Relaxed point defects in AgLuCu3In3Si4S16 (P-4)

Each is one defect in a periodic cell, named by the atoms that it adds and removes. Nearby atoms may have rearranged, and its site needn't be the most stable one. Unless it was free, the lattice is the bulk crystal's, which may come from another functional.

One interstitial Si atom (Ag4Cu12In12Lu4S64Si17, charge +4), loosely relaxed in r2SCAN:
113
Lattice="11.3084 0 0 0 11.3084 0 0 0 19.7892" pbc="T T T"
Ag 11.049 5.883 0.126
Lu 8.479 8.494 0.115
Lu 2.789 8.646 0.101
Ag 6.045 10.985 0.155
S 4.266 3.856 1.183
S 1.333 1.718 1.262
S 7.02 1.536 1.495
S 9.956 4.128 1.521
S 1.258 7.218 1.591
S 6.931 7.134 1.68
S 4.467 9.805 1.695
S 10.052 9.843 1.671
Si 2.81 2.804 2.345
Si 5.694 2.807 2.501
Si 11.25 2.831 2.539
Si 0.036 8.516 2.727
Si 5.644 8.433 2.776
S 1.491 3.996 3.548
S 4.167 1.662 3.556
S 10 1.594 3.699
S 6.935 4.059 3.662
S 4.238 7.194 3.784
S 9.964 7.256 3.801
S 1.423 9.745 3.775
S 7.05 9.641 3.881
Cu 8.461 2.833 4.923
Cu 2.827 8.469 5.03
In 0.049 0.018 5.095
In 5.606 5.62 5.106
Cu 2.815 2.835 5.171
Cu 8.536 8.428 5.175
In 10.873 6.314 5.874
In 6.073 10.659 5.881
S 1.605 1.404 6.429
S 7.351 1.408 6.366
S 4.043 4.245 6.439
S 9.61 4.244 6.359
S 7.23 6.959 6.441
S 9.753 9.986 6.443
S 1.734 7.102 6.509
S 3.905 9.862 6.5
Si 8.628 0.144 7.53
Si 8.342 5.497 7.541
Si 2.804 0.045 7.571
Si 2.843 5.61 7.574
S 9.816 6.746 8.524
S 7.153 10.205 8.512
S 4.215 1.261 8.588
S 9.954 1.33 8.646
S 1.435 4.395 8.596
S 4.228 6.821 8.632
S 1.422 10.146 8.636
S 7.011 4.315 8.655
Cu 5.659 0.037 9.89
Cu 0.007 5.623 9.906
In 2.826 8.485 9.872
In 8.487 8.478 9.856
Cu 0.017 0.047 9.974
In 2.829 2.828 9.97
In 8.487 2.823 10.021
Cu 5.638 5.614 9.964
S 1.205 7.117 11.184
S 6.889 7.112 11.172
S 4.449 9.866 11.169
S 10.066 9.862 11.181
S 6.872 1.421 11.279
S 1.235 1.463 11.305
S 4.423 4.198 11.299
S 10.099 4.23 11.282
Si 5.65 2.811 12.347
Si 5.664 8.5 12.253
Si 11.294 8.482 12.269
Si 0.014 2.852 12.36
S 4.269 7.248 13.295
S 9.898 7.276 13.342
S 1.385 9.734 13.314
S 7.057 9.696 13.341
S 7.054 4 13.438
S 4.292 1.608 13.464
S 9.924 1.673 13.467
S 1.373 4.062 13.466
In 5.751 5.741 14.57
Cu 2.835 8.489 14.587
In 11.259 11.275 14.612
In 11.219 5.664 14.69
Cu 8.48 8.486 14.689
In 5.722 11.287 14.691
Cu 8.467 2.832 14.821
Cu 2.853 2.855 14.766
S 1.501 7.146 15.897
S 4.137 9.817 15.933
S 3.946 4.485 16.048
S 7.208 7.09 16.015
S 9.737 9.917 15.987
S 1.773 1.272 16.1
S 7.266 1.342 16.112
S 9.654 4.328 16.111
Si 8.404 5.721 17.135
Si 2.664 5.924 17.143
Si 2.899 11.008 17.149
Si 8.537 11.262 17.124
Lu 3.013 2.84 17.787
S 1.431 9.755 18.01
S 9.694 7.022 18.215
S 4.02 7.147 18.22
S 7.259 9.906 18.155
S 9.861 1.175 18.264
S 7.069 4.483 18.256
S 1.445 4.715 18.381
S 4.017 0.685 18.652
Lu 8.487 2.849 19.633
Ag 5.687 6.073 19.648
Ag 11.297 10.885 19.623

One interstitial Si atom (Ag4Cu12In12Lu4S64Si17, charge +3, atomic moments summing to 0.7 μB), loosely relaxed in r2SCAN:
113
Lattice="11.3084 0 0 0 11.3084 0 0 0 19.7892" pbc="T T T"
Ag 11.052 5.884 0.122
Lu 2.784 8.651 0.093
Lu 8.486 8.486 0.157
Ag 6.05 10.981 0.162
S 4.265 3.856 1.182
S 1.336 1.714 1.268
S 7.013 1.543 1.486
S 9.971 4.123 1.514
S 1.258 7.231 1.568
S 10.069 9.887 1.64
S 6.911 7.104 1.657
S 4.463 9.795 1.679
Si 2.812 2.804 2.354
Si 5.694 2.816 2.505
Si 11.254 2.824 2.546
Si 0.015 8.522 2.705
Si 5.653 8.428 2.764
S 4.171 1.665 3.561
S 1.492 3.997 3.553
S 9.993 1.599 3.698
S 6.942 4.059 3.658
S 9.948 7.255 3.717
S 4.244 7.185 3.764
S 7.051 9.64 3.833
S 1.415 9.746 3.751
Cu 8.457 2.833 4.931
Cu 2.83 8.469 4.992
In 0.04 0.007 5.089
In 5.621 5.629 5.108
Cu 8.541 8.426 5.126
Cu 2.819 2.839 5.183
In 10.845 6.353 5.894
In 6.083 10.637 5.903
S 1.594 1.401 6.422
S 7.371 1.434 6.37
S 4.063 4.245 6.442
S 9.583 4.196 6.37
S 7.249 6.961 6.425
S 9.739 9.983 6.425
S 1.789 7.114 6.493
S 3.866 9.845 6.486
Si 8.614 0.139 7.524
Si 8.362 5.496 7.532
Si 2.787 0.026 7.557
Si 2.869 5.633 7.562
S 7.16 10.188 8.524
S 4.201 1.241 8.584
S 1.454 4.419 8.592
S 9.802 6.759 8.552
S 9.951 1.303 8.664
S 7.014 4.344 8.674
S 4.254 6.817 8.658
S 1.405 10.151 8.655
In 2.826 8.482 9.846
Cu 5.666 0.031 9.881
In 2.826 2.829 9.943
Cu 0.004 5.628 9.902
In 8.485 8.473 9.906
Cu 0.014 0.045 9.998
In 8.488 2.825 9.99
Cu 5.643 5.612 9.998
S 1.206 7.125 11.185
S 6.874 7.09 11.243
S 4.446 9.861 11.166
S 10.078 9.884 11.241
S 6.874 1.424 11.272
S 1.243 1.47 11.31
S 4.415 4.184 11.307
S 10.097 4.228 11.277
Si 5.649 2.8 12.342
Si 0.004 8.495 12.28
Si 5.641 8.491 12.264
Si 0.016 2.858 12.35
S 4.24 7.253 13.32
S 1.409 9.737 13.338
S 7.05 3.985 13.446
S 9.911 7.284 13.352
S 7.04 9.691 13.35
S 4.289 1.602 13.467
S 9.93 1.685 13.475
S 1.374 4.066 13.466
In 5.754 5.748 14.543
Cu 2.83 8.491 14.621
In 11.257 11.273 14.6
In 11.219 5.664 14.685
Cu 8.478 8.488 14.689
In 5.719 11.286 14.691
Cu 8.466 2.827 14.831
Cu 2.856 2.859 14.764
S 1.486 7.144 15.914
S 3.945 4.49 16.046
S 7.207 7.084 16.01
S 4.147 9.819 15.952
S 9.736 9.921 15.985
S 1.779 1.277 16.102
S 7.263 1.334 16.119
S 9.652 4.336 16.111
Si 8.398 5.721 17.14
Si 2.656 5.918 17.146
Si 8.539 11.26 17.132
Si 2.903 11.017 17.153
Lu 3.022 2.842 17.784
S 1.431 9.763 17.997
S 7.065 4.47 18.247
S 9.681 7.024 18.224
S 4.011 7.139 18.219
S 7.279 9.897 18.175
S 9.861 1.192 18.251
S 1.44 4.698 18.376
S 4.019 0.69 18.657
Lu 8.489 2.852 19.64
Ag 5.666 6.044 19.638
Ag 0.011 10.917 19.605

One interstitial In atom (Ag4Cu12In13Lu4S64Si16, charge +3), relaxed in r2SCAN:
113
Lattice="11.3084 0 0 0 11.3084 0 0 0 19.7892" pbc="T T T"
Ag 11.216 5.342 0.04
Lu 8.455 8.413 0.008
Ag 5.661 5.59 0.066
Lu 2.935 8.368 0.084
Lu 2.725 2.787 0.229
Ag 5.733 11.127 0.154
Lu 9.269 1.384 1.275
S 6.759 1.757 1.337
S 1.021 7.291 1.379
S 9.946 9.925 1.513
S 0.999 1.471 1.593
S 9.89 3.934 1.605
S 4.293 4.194 1.628
S 6.848 7.229 1.567
S 4.292 9.823 1.668
Si 5.603 2.896 2.716
Si 5.61 8.521 2.727
Si 11.254 8.566 2.685
Si 0.009 2.961 2.8
S 9.876 7.333 3.727
S 4.247 1.632 3.763
S 6.982 4.096 3.789
S 1.394 4.155 3.814
S 4.25 7.276 3.789
S 1.334 9.75 3.752
S 6.984 9.755 3.787
S 9.964 1.677 3.933
In 5.607 0.036 5.139
Cu 2.823 2.854 5.103
Cu 8.382 2.886 5.137
In 11.254 5.758 5.128
Cu 2.789 8.507 5.073
Cu 8.431 8.512 5.078
In 5.619 5.686 5.153
In 0.01 11.254 5.238
S 1.595 1.415 6.429
S 7.227 1.395 6.443
S 4.01 4.304 6.439
S 9.671 4.327 6.396
S 1.579 7.088 6.427
S 7.237 7.074 6.427
S 9.644 9.917 6.445
S 3.998 9.952 6.408
Si 2.811 0.028 7.514
Si 8.447 0.015 7.524
Si 2.788 5.688 7.507
Si 8.457 5.693 7.503
S 4.193 1.245 8.584
S 9.847 1.225 8.585
S 1.409 4.473 8.588
S 7.089 4.454 8.571
S 4.175 6.905 8.579
S 9.85 6.887 8.591
S 1.424 10.126 8.594
S 7.081 10.1 8.606
Cu 5.631 0.024 9.892
Cu 11.285 0.019 9.918
In 2.799 2.859 9.866
In 8.484 2.857 9.871
Cu 5.631 5.674 9.861
Cu 11.286 5.681 9.922
In 2.792 8.503 9.888
In 8.495 8.506 9.894
S 1.22 1.465 11.218
S 6.871 1.464 11.202
S 4.417 4.237 11.204
S 10.075 4.217 11.24
S 1.215 7.117 11.246
S 6.87 7.096 11.193
S 4.426 9.878 11.219
S 10.088 9.87 11.255
Si 5.643 2.85 12.23
Si 5.657 8.483 12.236
Si -0.001 2.835 12.284
Si -0.001 8.489 12.321
S 4.251 1.653 13.348
S 9.936 1.603 13.384
S 1.374 4.049 13.395
S 7.051 4.007 13.369
S 4.257 7.306 13.364
S 9.935 7.288 13.449
S 7.087 9.637 13.355
S 1.383 9.688 13.443
In 5.608 11.242 14.431
In 5.781 5.773 14.496
In 0.001 0.008 14.68
Cu 2.777 2.793 14.682
Cu 8.534 2.852 14.683
In 11.292 5.639 14.696
Cu 2.85 8.488 14.746
Cu 8.486 8.469 14.783
S 7.269 1.306 15.916
S 4.101 4.301 15.895
S 9.718 4.241 16.047
S 1.692 6.929 16.029
S 4.154 9.97 15.995
S 1.621 1.372 16.07
S 7.252 6.983 16.079
S 9.658 10.019 16.067
Si 2.911 0.01 17.035
Si 8.469 5.577 17.133
In 5.799 2.918 17.221
Si 2.877 5.639 17.212
Si 8.489 11.307 17.281
S 4.239 6.88 18.219
S 7.14 9.995 18.25
S 1.631 4.317 18.291
S 9.751 6.791 18.297
S 1.79 10.008 18.254
S 4.173 1.287 18.368
S 9.618 1.359 18.41
S 7.374 4.293 18.497
Ag 11.266 11.038 19.411

One interstitial In atom (Ag4Cu12In13Lu4S64Si16, charge +1), relaxed in r2SCAN:
113
Lattice="11.3084 0 0 0 11.3084 0 0 0 19.7892" pbc="T T T"
Lu 8.874 2.838 0.132
Ag 10.982 5.758 0.246
S 0.271 2.204 0.802
S 4.503 9.488 1.248
S 7.012 1.57 1.494
S 4.352 4.002 1.512
S 7.003 7.074 1.57
S 10.045 9.784 1.585
S 1.285 7.176 1.652
In 2.775 0.201 1.94
S 9.646 4.544 1.994
Si 5.703 2.798 2.62
Si 5.721 8.362 2.645
Si 11.042 3.12 2.672
Si 0.048 8.527 2.682
S 1.364 4.013 3.705
S 7.013 9.704 3.691
S 4.388 1.559 3.845
S 9.921 1.65 3.756
S 6.952 4.011 3.828
S 4.302 7.24 3.753
S 1.427 9.821 3.779
S 10.046 7.407 3.902
Cu 2.822 2.812 5.044
Cu 8.471 2.827 5.106
In 5.645 5.649 5.142
In 0.053 5.663 5.101
Cu 2.876 8.506 5.055
Cu 8.43 8.534 5.085
In 11.277 0.106 5.163
In 5.749 11.233 5.201
S 1.653 1.395 6.425
S 4.023 4.261 6.394
S 9.716 4.299 6.375
S 1.663 7.04 6.385
S 7.277 7.038 6.4
S 4.058 9.917 6.432
S 9.696 9.967 6.395
S 7.287 1.386 6.456
Si 8.514 0.019 7.545
Si 2.845 5.654 7.505
Si 8.51 5.668 7.49
Si 2.85 11.306 7.526
S 4.225 1.213 8.597
S 9.897 1.231 8.608
S 1.459 4.446 8.578
S 7.142 4.433 8.561
S 4.237 6.864 8.568
S 9.89 6.884 8.563
S 1.468 10.085 8.585
S 7.145 10.084 8.598
In 2.845 2.842 9.907
In 8.513 2.847 9.925
Cu 5.688 5.642 9.877
Cu 0.019 5.668 9.898
In 2.859 8.469 9.9
In 8.519 8.468 9.924
Cu 0.028 11.3 9.919
Cu 5.681 11.296 9.906
S 1.242 1.463 11.217
S 6.895 1.451 11.21
S 4.471 4.205 11.207
S 10.125 4.214 11.233
S 1.252 7.104 11.217
S 6.909 7.074 11.207
S 4.477 9.826 11.216
S 10.125 9.844 11.236
Si 0.031 2.832 12.319
Si 5.673 2.821 12.298
Si 5.69 8.441 12.3
Si 0.043 8.473 12.32
S 4.278 1.598 13.354
S 9.963 1.614 13.399
S 1.424 4.033 13.401
S 7.066 4.015 13.387
S 4.315 7.236 13.397
S 9.989 7.239 13.401
S 7.072 9.643 13.384
S 1.417 9.703 13.393
In 5.683 11.295 14.618
Cu 2.828 2.773 14.722
Cu 8.522 2.826 14.733
In 5.692 5.609 14.697
In 0.069 5.654 14.725
Cu 8.502 8.411 14.71
Cu 2.871 8.483 14.694
In 0.009 11.291 14.705
S 7.243 1.346 15.977
S 4.074 4.224 16.013
S 9.803 4.249 16.046
S 7.33 6.921 16.036
S 1.703 7.032 16.038
S 4.103 9.944 15.995
S 9.7 9.903 15.987
S 1.615 1.337 16.076
Si 2.927 0.006 17.103
Si 2.994 5.694 17.097
Si 8.456 11.275 17.053
Si 8.58 5.599 17.154
S 4.452 6.943 18.014
S 9.786 1.212 18.097
S 4.183 1.344 18.169
S 9.867 6.97 18.18
S 7.194 10.016 18.221
S 7.416 4.336 18.399
S 1.748 10.048 18.378
S 1.729 4.782 18.541
Lu 2.821 8.084 19.587
Ag 11.16 11.05 19.606
Ag 5.703 0.101 19.734
Lu 2.719 2.747 19.745
Ag 5.64 5.563 19.769
Lu 8.502 8.45 19.765

One interstitial In atom (Ag4Cu12In13Lu4S64Si16, charge +2, atomic moments summing to 0.7 μB), loosely relaxed in r2SCAN:
113
Lattice="11.3084 0 0 0 11.3084 0 0 0 19.7892" pbc="T T T"
Lu 2.843 8.42 0.021
Lu 2.675 2.787 0.134
Ag 5.742 11.098 0.128
Lu 9.303 1.391 1.223
S 6.767 1.795 1.222
S 1.057 7.262 1.448
S 9.914 9.887 1.531
S 0.991 1.464 1.571
S 9.928 3.951 1.574
S 4.28 4.18 1.554
S 6.846 7.211 1.572
S 4.285 9.788 1.634
Si 5.6 2.899 2.636
Si 5.603 8.504 2.704
Si 11.247 8.551 2.696
Si 0.015 2.956 2.782
S 4.264 1.622 3.704
S 6.979 4.086 3.733
S 1.401 4.145 3.806
S 4.247 7.266 3.786
S 9.874 7.326 3.754
S 1.322 9.748 3.759
S 6.972 9.754 3.768
S 9.948 1.68 3.905
In 5.602 0.037 5.112
Cu 2.851 2.84 5.07
Cu 8.362 2.886 5.106
In 5.622 5.666 5.118
In 11.259 5.74 5.131
Cu 2.79 8.506 5.069
Cu 8.409 8.515 5.075
In 11.305 11.273 5.221
S 1.611 1.413 6.406
S 7.21 1.402 6.428
S 4.024 4.287 6.426
S 9.654 4.318 6.384
S 1.595 7.066 6.422
S 7.228 7.053 6.414
S 9.626 9.936 6.427
S 3.998 9.959 6.395
Si 2.811 0.027 7.512
Si 8.431 0.028 7.518
Si 2.805 5.67 7.505
Si 8.451 5.686 7.504
S 4.189 1.241 8.591
S 9.834 1.238 8.573
S 1.424 4.458 8.584
S 7.087 4.458 8.586
S 4.183 6.893 8.58
S 9.845 6.893 8.574
S 1.426 10.118 8.58
S 7.069 10.108 8.598
Cu 5.629 0.024 9.91
Cu 11.278 0.02 9.893
In 2.807 2.852 9.897
In 8.479 2.862 9.896
Cu 5.634 5.677 9.894
Cu 11.287 5.678 9.899
In 2.806 8.503 9.891
In 8.482 8.51 9.889
S 1.204 1.455 11.211
S 6.868 1.471 11.214
S 4.429 4.221 11.223
S 10.092 4.221 11.231
S 1.209 7.118 11.221
S 6.873 7.123 11.206
S 4.423 9.87 11.227
S 10.086 9.872 11.23
Si -0.001 2.833 12.295
Si 5.652 2.845 12.286
Si 5.659 8.496 12.28
Si 11.304 8.492 12.305
S 4.273 1.632 13.392
S 9.913 1.635 13.393
S 1.398 4.018 13.395
S 7.049 4.029 13.397
S 4.287 7.277 13.382
S 9.931 7.292 13.421
S 1.381 9.694 13.41
S 7.056 9.686 13.391
In 11.295 0.014 14.649
In 5.737 5.72 14.626
In 5.648 11.3 14.61
Cu 2.814 2.793 14.741
Cu 8.501 2.858 14.748
In 0.009 5.644 14.65
Cu 2.859 8.493 14.708
Cu 8.467 8.467 14.756
S 4.113 4.269 15.992
S 9.749 4.297 16.028
S 1.69 6.939 15.967
S 4.115 9.935 16.016
S 9.653 10.025 16.011
S 1.595 1.328 16.056
S 7.25 1.387 16.064
S 7.279 7.004 16.1
Si 2.772 11.194 17.067
Si 8.515 0.021 17.236
Si 2.853 5.629 17.153
Si 8.632 5.72 17.154
In 5.872 3.004 17.836
S 1.542 9.764 18.048
S 9.979 7.058 18.121
S 4.169 6.874 18.243
S 1.562 4.358 18.255
S 7.212 10.006 18.27
S 9.699 1.324 18.398
S 3.922 1.025 18.491
S 7.736 4.56 18.682
Ag 11.251 10.907 19.426
Ag 11.143 5.486 19.777
Ag 5.684 5.58 19.775
Lu 8.48 8.344 19.761

S in place of one Ag atom (Ag3Cu12In12Lu4S65Si16, charge +1), loosely relaxed in r2SCAN:
112
Lattice="11.3084 0 0 0 11.3084 0 0 0 19.7892" pbc="T T T"
Ag 5.663 5.87 0.063
Lu 2.336 2.915 0.324
S 0.83 11.04 0.655
S 10.831 3.468 0.961
S 7.129 7.588 1.256
S 6.958 1.578 1.399
S 4.379 4.076 1.402
S 1.53 7.331 1.464
S 10.512 10.012 1.545
S 4.454 9.953 1.678
S 1.619 1.089 2.249
Si 5.702 2.87 2.547
Si 5.818 8.616 2.571
Si 0.271 8.45 2.72
Si 0.089 2.542 2.797
S 7.123 4.108 3.585
S 4.505 7.279 3.634
S 10.026 7.269 3.582
S 1.37 3.969 3.721
S 9.901 1.518 3.839
S 4.451 1.693 3.797
S 7.176 9.78 3.751
S 1.463 9.603 4.003
Cu 8.443 2.874 5.037
In 5.758 5.648 5.02
Cu 8.595 8.458 5.003
In 5.755 0.012 5.093
Cu 2.888 2.854 5.057
In 0.026 5.677 5.057
Cu 3.101 8.384 5.078
In 0.03 11.253 5.249
S 9.722 4.298 6.343
S 1.718 6.991 6.315
S 7.345 7.038 6.336
S 1.686 1.387 6.387
S 7.305 1.414 6.429
S 4.138 4.283 6.359
S 4.144 9.952 6.411
S 9.688 9.897 6.461
Si 2.888 0 7.491
Si 8.488 0.012 7.524
Si 2.893 5.625 7.461
Si 8.52 5.67 7.472
S 1.49 4.432 8.536
S 1.473 10.095 8.533
S 4.223 1.235 8.593
S 9.869 1.218 8.603
S 7.135 4.463 8.557
S 4.223 6.876 8.556
S 9.878 6.884 8.57
S 7.097 10.108 8.59
In 2.813 2.822 9.911
In 8.466 2.832 9.909
Cu 0.036 5.652 9.855
Cu 5.671 5.664 9.883
In 2.808 8.462 9.869
In 8.459 8.471 9.895
Cu 0.024 11.285 9.891
Cu 5.642 11.306 9.917
S 1.199 1.453 11.229
S 6.844 1.464 11.23
S 4.429 4.222 11.198
S 10.102 4.221 11.175
S 1.215 7.103 11.212
S 6.833 7.135 11.235
S 10.076 9.844 11.201
S 4.374 9.867 11.2
Si 5.624 2.845 12.306
Si 11.281 2.842 12.293
Si 5.578 8.5 12.303
Si 11.277 8.46 12.294
S 4.194 1.678 13.398
S 9.844 1.676 13.363
S 1.336 4.036 13.416
S 6.995 4.056 13.401
S 9.898 7.215 13.354
S 4.211 7.286 13.405
S 1.299 9.697 13.414
S 6.9 9.722 13.437
In 11.165 0.013 14.633
Cu 8.378 8.386 14.604
In 5.486 0.039 14.724
In 5.567 5.632 14.688
In 11.258 5.628 14.729
Cu 2.778 8.512 14.729
Cu 2.77 2.857 14.798
Cu 8.448 2.879 14.764
S 9.479 9.948 15.86
S 1.592 6.987 15.989
S 7.202 6.971 15.987
S 1.372 1.438 16.051
S 7.123 1.446 16.05
S 4.047 4.29 16.128
S 3.814 10.066 16.101
S 9.674 4.292 16.157
Si 8.163 11.172 16.998
Si 2.349 11.224 17.148
Si 2.821 5.709 17.171
Si 8.409 5.696 17.178
S 1.034 9.753 17.921
S 6.751 9.831 17.86
S 1.495 4.434 18.226
S 3.988 7.039 18.348
S 9.621 7.063 18.298
S 7.175 4.442 18.359
S 9.403 0.489 18.612
S 3.302 0.766 18.898
Lu 8.596 9.105 19.49
Lu 8.585 2.712 19.604
Ag 0.135 6.071 19.631
Lu 2.839 8.989 19.663
Ag 5.767 11.229 19.671

S in place of one Lu atom (Ag4Cu12In12Lu3S65Si16, charge +1), loosely relaxed in r2SCAN:
112
Lattice="11.3084 0 0 0 11.3084 0 0 0 19.7892" pbc="T T T"
Ag 0.186 0.162 0.042
Ag 5.458 5.477 0.043
Lu 8.479 2.829 0.095
Lu 8.478 8.484 0.117
S 2.817 2.825 0.57
S 6.761 1.453 1.443
S 10.211 4.189 1.44
S 6.798 7.1 1.503
S 10.16 9.857 1.51
S 1.333 7.219 1.56
S 4.319 9.737 1.568
S 1.516 1.62 1.695
S 4.141 4.018 1.691
Si 5.592 8.42 2.64
Si 0.061 8.532 2.64
Si 5.583 2.67 2.678
Si 0.073 2.971 2.68
S 10.027 1.64 3.654
S 6.935 4.006 3.651
S 9.97 7.305 3.703
S 6.995 9.644 3.703
S 4.249 1.517 3.845
S 1.41 4.129 3.842
S 4.248 7.214 3.786
S 1.409 9.737 3.782
Cu 8.486 2.829 4.951
Cu 8.484 8.476 5.02
In 0.015 0.018 5.084
Cu 2.83 2.83 5.123
In 5.646 5.628 5.088
In 11.293 5.732 5.102
Cu 2.832 8.483 5.092
In 5.676 11.222 5.102
S 7.305 1.364 6.311
S 9.669 4.285 6.319
S 1.608 1.378 6.429
S 4.054 4.273 6.437
S 1.618 7.047 6.436
S 7.271 7.021 6.354
S 4.047 9.91 6.444
S 9.696 9.938 6.351
Si 8.499 0.009 7.453
Si 8.472 5.643 7.455
Si 2.83 5.656 7.512
Si 2.83 11.307 7.51
S 9.865 1.227 8.547
S 9.853 6.862 8.537
S 7.116 10.107 8.54
S 4.205 1.222 8.589
S 1.453 4.435 8.59
S 7.104 4.431 8.552
S 4.204 6.869 8.602
S 1.455 10.097 8.602
Cu 5.678 0.002 9.879
Cu 11.288 0.01 9.892
In 2.828 2.827 9.92
In 8.486 2.829 9.874
Cu 5.677 5.652 9.892
Cu 11.291 5.658 9.88
In 2.828 8.48 9.919
In 8.487 8.483 9.855
S 1.196 1.462 11.223
S 6.888 1.456 11.203
S 4.461 4.197 11.218
S 10.078 4.207 11.203
S 1.193 7.108 11.215
S 6.893 7.117 11.198
S 4.463 9.86 11.209
S 10.076 9.852 11.2
Si 5.676 2.822 12.308
Si 11.286 2.839 12.309
Si 5.684 8.491 12.297
Si 11.281 8.477 12.303
S 4.303 1.602 13.389
S 9.908 1.626 13.4
S 7.051 4.033 13.403
S 1.345 4.058 13.396
S 4.307 7.261 13.366
S 9.911 7.275 13.412
S 1.348 9.713 13.37
S 7.052 9.697 13.407
Cu 2.828 8.482 14.631
In 11.293 0.019 14.713
Cu 2.828 2.829 14.675
In 5.662 5.642 14.71
In 11.289 5.665 14.738
In 5.671 11.306 14.729
Cu 8.482 2.829 14.772
Cu 8.475 8.484 14.768
S 1.604 1.378 15.972
S 4.044 4.287 15.972
S 1.629 7.047 15.964
S 4.021 9.929 15.962
S 7.271 1.345 16.073
S 9.68 4.318 16.073
S 7.234 7.012 16.057
S 9.718 9.958 16.057
Si 2.865 0.047 17.086
Si 2.775 5.612 17.088
Si 8.448 5.668 17.192
Si 8.502 11.301 17.192
S 1.427 4.357 18.036
S 4.21 1.297 18.051
S 4.11 6.847 18.204
S 1.534 10.112 18.195
S 9.774 1.281 18.313
S 7.18 4.372 18.31
S 9.722 6.958 18.292
S 7.227 10.009 18.289
Ag 0.24 5.811 19.623
Ag 5.404 11.152 19.632
Lu 2.825 8.483 19.689

S in place of one Lu atom (Ag4Cu12In12Lu3S65Si16, charge -1), loosely relaxed in r2SCAN:
112
Lattice="11.3084 0 0 0 11.3084 0 0 0 19.7892" pbc="T T T"
Lu 8.486 2.85 0.045
Ag 5.472 5.49 0.124
Lu 8.528 8.512 0.074
S 2.652 3.364 0.633
S 6.772 1.513 1.421
S 1.527 1.837 1.507
S 10.111 4.22 1.517
S 1.302 7.21 1.505
S 6.86 7.166 1.503
S 10.183 9.883 1.51
S 4.358 9.772 1.582
S 4.246 4.186 1.91
Si 0.078 8.533 2.616
Si 5.645 8.474 2.644
Si 5.619 2.731 2.685
Si 0.069 2.987 2.658
S 10.048 1.624 3.644
S 7.012 3.986 3.724
S 9.985 7.326 3.709
S 7.036 9.695 3.725
S 4.274 1.528 3.821
S 4.303 7.27 3.793
S 1.432 9.73 3.762
S 1.388 4.125 3.869
Cu 8.554 2.795 4.989
Cu 8.497 8.491 5.032
In 0.031 0.009 5.061
Cu 2.844 2.814 5.109
In 5.665 5.622 5.055
In 11.293 5.74 5.108
Cu 2.845 8.489 5.09
In 5.678 11.255 5.106
S 7.321 1.365 6.341
S 9.693 4.288 6.35
S 7.284 7.015 6.349
S 1.619 1.362 6.416
S 4.057 4.283 6.41
S 1.625 7.058 6.436
S 4.061 9.915 6.444
S 9.719 9.943 6.361
Si 8.511 0.001 7.47
Si 8.474 5.642 7.463
Si 2.834 5.654 7.5
Si 2.835 11.297 7.512
S 7.124 10.095 8.543
S 4.203 1.219 8.585
S 9.867 1.216 8.573
S 1.456 4.423 8.568
S 7.105 4.424 8.553
S 4.197 6.857 8.608
S 9.848 6.857 8.552
S 1.457 10.087 8.599
In 2.813 2.814 9.922
In 8.472 2.816 9.898
Cu 5.666 5.628 9.901
Cu 11.286 5.625 9.872
In 2.813 8.464 9.937
In 8.472 8.468 9.882
Cu 5.67 11.297 9.877
Cu 11.295 11.295 9.908
S 6.873 1.439 11.207
S 1.19 1.454 11.224
S 4.444 4.172 11.215
S 10.069 4.193 11.205
S 1.178 7.078 11.202
S 6.874 7.107 11.204
S 4.453 9.847 11.197
S 10.072 9.827 11.205
Si 5.654 2.798 12.324
Si 11.274 2.823 12.325
Si 11.275 8.446 12.314
Si 5.658 8.479 12.313
S 4.265 7.232 13.328
S 4.288 1.576 13.397
S 9.898 1.595 13.388
S 1.328 4.037 13.41
S 7.016 4.03 13.398
S 9.905 7.245 13.417
S 1.353 9.668 13.353
S 7.014 9.692 13.415
Cu 2.805 2.796 14.689
Cu 8.454 2.804 14.731
In 5.592 5.627 14.718
Cu 2.815 8.438 14.652
In 11.307 11.286 14.697
In 11.275 5.633 14.787
Cu 8.45 8.464 14.751
In 5.623 11.283 14.803
S 1.6 1.312 15.964
S 4.012 4.252 15.995
S 1.612 7.017 15.987
S 7.174 7.025 16.048
S 4.011 9.851 15.986
S 9.701 9.936 16.043
S 7.278 1.341 16.067
S 9.598 4.305 16.054
Si 2.89 0.015 17.111
Si 2.695 5.532 17.116
Si 8.392 5.674 17.164
Si 8.512 11.305 17.171
S 1.335 4.249 17.988
S 4.123 1.314 18.073
S 9.702 6.944 18.25
S 1.535 10.042 18.192
S 9.794 1.285 18.292
S 7.137 4.398 18.322
S 4.027 6.751 18.282
S 7.24 10.053 18.321
Ag 0.148 5.706 19.62
Ag 5.374 11.22 19.624
Lu 2.866 8.498 19.707
Ag 0.225 0.152 19.777
